Relaxed structures: Pbcn W2C(010) on C2/c Ta2O5(110)

3 cells of W2C(010) on 2 of Ta2O5(110), with [10-1] along [1-10]; the film is strained by +2.6% and −2.5% in the plane and −0.1% along its normal. The learned potential PET-MAD placed the film on the substrate, for up to three pairs of terminations. DFT then relaxed up to 6 Å on each side of the interface, with the rest of the substrate held and the rest of the film rigid, and the same atoms of each slab alone.

The strained slab of Pbcn W2C(010) alone (24 C and 48 W atoms), relaxed in r2SCAN+rVV10:
72
Lattice="-1.585 6.6548 0 -11.0218 0 0 0 0 24" pbc="T T F"
C -8.091 1.05 6.571
C -1.272 3.269 6.571
C -5.474 5.487 6.571
W -3.857 0.791 6.83
W -1.301 1.309 6.83
W -8.059 3.01 6.83
W -5.503 3.527 6.83
W -12.262 5.228 6.83
W -9.705 5.745 6.83
W -9.551 0.813 8.221
W -6.628 1.288 8.219
C -4.68 2.16 8.191
W -2.731 3.031 8.221
W -10.83 3.506 8.219
C -8.882 4.378 8.191
W -6.934 5.249 8.221
W -4.011 5.724 8.219
C -2.062 6.596 8.191
W -4.069 0.827 9.731
W -1.088 1.274 9.731
C -10.191 2.16 9.697
W -8.272 3.045 9.731
W -5.29 3.492 9.731
C -3.372 4.378 9.697
W -1.452 5.263 9.731
W -9.493 5.71 9.731
C -7.574 6.596 9.697
W -9.586 0.882 11.245
W -6.593 1.219 11.245
W -2.767 3.1 11.245
W -10.795 3.438 11.245
W -6.969 5.319 11.245
W -3.976 5.656 11.245
C -2.579 1.05 11.26
C -6.781 3.269 11.26
C -10.983 5.487 11.26
C -8.09 1.05 12.737
C -1.27 3.268 12.737
C -5.473 5.487 12.737
W -4.089 0.889 12.753
W -1.067 1.212 12.753
W -8.291 3.107 12.753
W -5.27 3.43 12.753
W -1.472 5.326 12.753
W -9.472 5.648 12.753
W -9.555 0.836 14.262
W -6.624 1.269 14.265
C -4.68 2.162 14.291
W -2.735 3.054 14.262
W -10.826 3.487 14.265
C -8.883 4.38 14.291
W -6.937 5.272 14.262
W -4.007 5.705 14.265
C -2.063 6.598 14.291
W -4.047 0.83 15.787
W -1.108 1.269 15.793
C -10.19 2.159 15.776
W -8.249 3.048 15.787
W -5.31 3.487 15.793
C -3.371 4.377 15.776
W -1.43 5.266 15.787
W -9.512 5.705 15.793
C -7.573 6.596 15.776
W -9.411 0.792 17.15
W -6.771 1.307 17.152
W -2.591 3.011 17.15
W -10.974 3.525 17.152
W -6.794 5.229 17.15
W -4.154 5.744 17.152
C -2.58 1.05 17.392
C -6.782 3.268 17.392
C -10.984 5.487 17.392

The interface (24 C, 80 O, 32 Ta and 48 W atoms), relaxed in r2SCAN+rVV10:
184
Lattice="-1.585 6.6548 0 -11.0218 0 0 0 0 43.2" pbc="T T F"
O -9.957 6.513 6.758
O -4.446 6.513 6.758
O -8.931 3.45 6.891
O -3.42 3.45 6.891
Ta -8.878 1.623 7.405
Ta -3.367 1.623 7.405
O -11.392 3.926 7.812
O -5.881 3.926 7.812
O -10.588 1.407 7.911
O -5.077 1.407 7.911
Ta -9.732 5.003 8.001
Ta -4.222 5.003 8.001
O -7.684 1.763 8.768
O -2.173 1.763 8.768
O -8.17 5.627 8.849
O -2.66 5.627 8.849
Ta -11.549 2.69 9.234
Ta -6.038 2.69 9.234
O -10.886 5.959 9.325
O -5.375 5.959 9.325
O -9.727 3.523 9.661
O -4.217 3.523 9.661
O -7.01 3.858 10.395
O -1.5 3.858 10.395
Ta -12.444 6.007 10.369
Ta -6.933 6.007 10.369
O -11.137 1.186 10.472
O -5.626 1.186 10.472
O -8.46 1.565 11.392
O -2.949 1.565 11.392
Ta -8.825 3.437 11.438
Ta -3.314 3.437 11.438
O -8.717 5.546 11.491
O -3.206 5.546 11.491
O -11.486 5.787 12.171
O -5.976 5.787 12.171
O -10.363 3.413 12.431
O -4.852 3.413 12.431
Ta -8.113 0.199 12.656
Ta -2.603 0.199 12.656
O -7.607 3.611 12.94
O -2.096 3.611 12.94
O -6.585 0.906 13.409
O -1.074 0.906 13.409
Ta -11.589 4.319 13.692
Ta -6.078 4.319 13.692
O -9.34 1.105 13.918
O -3.829 1.105 13.918
O -9.801 5.385 14.178
O -4.29 5.385 14.178
O -7.046 5.638 14.826
O -1.535 5.638 14.826
Ta -10.869 1.094 14.95
Ta -5.358 1.094 14.95
O -11.229 2.971 14.999
O -5.718 2.971 14.999
O -8.474 3.305 15.856
O -2.963 3.305 15.856
Ta -8.834 5.182 15.905
Ta -3.323 5.182 15.905
O -7.146 0.638 16.03
O -1.635 0.638 16.03
O -9.902 0.891 16.678
O -4.391 0.891 16.678
O -10.363 5.171 16.938
O -4.852 5.171 16.938
Ta -8.113 1.957 17.163
Ta -2.603 1.957 17.163
O -7.607 5.37 17.447
O -2.096 5.37 17.447
O -6.585 2.665 17.916
O -1.074 2.665 17.916
Ta -11.589 6.077 18.199
Ta -6.078 6.077 18.199
O -9.34 2.863 18.424
O -3.829 2.863 18.424
O -8.216 0.489 18.684
O -2.705 0.489 18.684
O -11 0.741 19.337
O -5.449 0.726 19.339
Ta -10.85 2.873 19.448
Ta -5.369 2.852 19.446
O -11.269 4.739 19.507
O -5.707 4.732 19.514
O -8.461 5.018 20.344
Ta -7.248 0.189 20.39
Ta -1.703 0.274 20.464
O -7.095 2.39 20.509
O -1.731 2.459 20.534
O -3.079 5.053 20.657
O -4.489 2.659 21.249
O -9.925 2.773 21.151
O -8.804 0.207 21.424
O -3.209 0.314 21.6
Ta -7.89 3.704 21.748
Ta -2.579 3.594 21.777
O -6.074 0.357 21.938
O -0.528 0.684 21.89
O -1.044 4.28 22.479
O -6.307 4.484 22.498
Ta -4.578 1.103 22.677
Ta -9.903 1.308 22.655
O -8.211 2.293 22.939
O -8.891 4.883 22.99
O -3.319 2.649 23.382
Ta -10.578 4.707 23.663
O -10.573 2.698 23.85
O -3.476 5.08 23.836
O -5.852 2.159 23.91
Ta -5.088 3.947 23.896
O -11.578 6.48 23.891
O -4.212 0.475 24.467
C -7.838 0.13 25.614
C -5.558 4.688 25.68
W -6.014 0.875 25.769
W -3.051 1.585 25.794
C -1.258 2.387 25.8
W -3.499 5.382 25.81
W -10.368 3.152 25.907
W -11.346 6.111 25.92
W -7.458 3.841 25.976
C -6.647 2.34 27.069
W -4.684 3.242 27.122
C -2.538 0.17 27.154
W -0.576 1.009 27.25
W -8.631 1.492 27.19
W -1.858 3.834 27.199
C -10.881 4.61 27.238
W -8.923 5.483 27.26
W -6.041 5.88 27.33
W -6.068 1.129 28.727
C -10.101 1.263 28.747
C -3.296 3.499 28.737
W -3.119 1.423 28.767
W -10.306 3.333 28.829
W -7.264 3.6 28.754
W -3.492 5.588 28.791
C -7.503 5.693 28.812
W -11.476 5.841 28.848
C -8.773 3.475 30.25
W -0.561 1.124 30.271
C -4.604 1.285 30.258
W -8.627 1.407 30.267
W -4.781 3.339 30.255
W -1.793 3.633 30.263
W -8.966 5.551 30.292
C -1.984 5.707 30.268
W -5.985 5.875 30.293
C -8.003 0.16 31.827
W -6.044 1.053 31.806
W -3.141 1.486 31.807
C -1.183 2.378 31.827
W -10.246 3.272 31.806
W -7.343 3.704 31.807
C -5.386 4.597 31.827
W -3.427 5.49 31.806
W -11.545 5.923 31.807
C -2.491 0.159 33.28
W -0.525 1.061 33.291
W -8.66 1.478 33.294
C -6.693 2.378 33.28
W -4.727 3.279 33.291
W -1.84 3.696 33.294
C -10.895 4.596 33.28
W -8.93 5.497 33.291
W -6.042 5.915 33.294
W -6.166 1.111 34.873
C -10.105 1.269 34.864
W -3.021 1.428 34.872
W -10.368 3.329 34.873
C -3.285 3.487 34.864
W -7.223 3.647 34.872
W -3.549 5.547 34.873
C -7.487 5.706 34.864
W -11.425 5.865 34.872
W -0.721 1.021 36.074
W -8.467 1.524 36.076
W -4.923 3.239 36.074
W -1.647 3.743 36.076
W -9.126 5.457 36.074
W -5.85 5.961 36.076
C -4.591 1.273 36.422
C -8.793 3.491 36.422
C -1.974 5.709 36.422

The strained slab of Pbcn W2C(010) alone (24 C and 48 W atoms), relaxed in r2SCAN+rVV10:
72
Lattice="-1.585 6.6548 0 -11.0218 0 0 0 0 24" pbc="T T F"
C -7.975 0.134 6.614
C -1.156 2.352 6.614
C -5.358 4.571 6.614
W -6.095 0.858 6.947
W -3.036 1.628 6.948
W -10.297 3.076 6.947
W -7.238 3.846 6.947
W -3.477 5.295 6.947
W -11.441 6.064 6.948
C -2.464 0.134 8.163
W -0.479 0.986 8.17
W -8.651 1.5 8.17
C -6.666 2.352 8.163
W -4.682 3.204 8.17
W -1.832 3.718 8.17
C -10.869 4.57 8.163
W -8.884 5.422 8.17
W -6.034 5.937 8.17
C -10.076 1.243 9.731
C -3.257 3.461 9.731
C -7.459 5.68 9.731
W -6.076 1.123 9.787
W -3.055 1.363 9.787
W -10.278 3.341 9.787
W -7.258 3.581 9.787
W -3.458 5.559 9.787
W -11.46 5.8 9.787
C -4.565 1.243 11.245
C -8.768 3.461 11.245
C -1.948 5.679 11.245
W -0.535 1.101 11.258
W -8.596 1.386 11.258
W -4.737 3.319 11.258
W -1.776 3.604 11.258
W -8.94 5.537 11.258
W -5.978 5.822 11.258
C -7.976 0.134 12.808
W -6.017 1.027 12.788
W -3.114 1.459 12.788
C -1.157 2.352 12.808
W -10.22 3.245 12.788
W -7.316 3.678 12.788
C -5.359 4.57 12.808
W -3.4 5.463 12.788
W -11.518 5.896 12.788
C -2.464 0.133 14.261
W -0.498 1.034 14.273
W -8.633 1.452 14.275
C -6.666 2.351 14.261
W -4.7 3.252 14.273
W -1.813 3.67 14.275
C -10.868 4.569 14.261
W -8.903 5.471 14.273
W -6.016 5.888 14.275
C -10.078 1.243 15.845
C -3.258 3.461 15.845
C -7.461 5.679 15.845
W -6.139 1.084 15.854
W -2.994 1.402 15.854
W -10.341 3.302 15.854
W -7.196 3.62 15.854
W -3.522 5.521 15.854
W -11.399 5.838 15.854
W -0.694 0.994 17.055
W -8.44 1.498 17.057
W -4.897 3.213 17.055
W -1.621 3.716 17.057
W -9.099 5.431 17.055
W -5.823 5.934 17.057
C -4.564 1.246 17.404
C -8.766 3.464 17.404
C -1.947 5.682 17.404
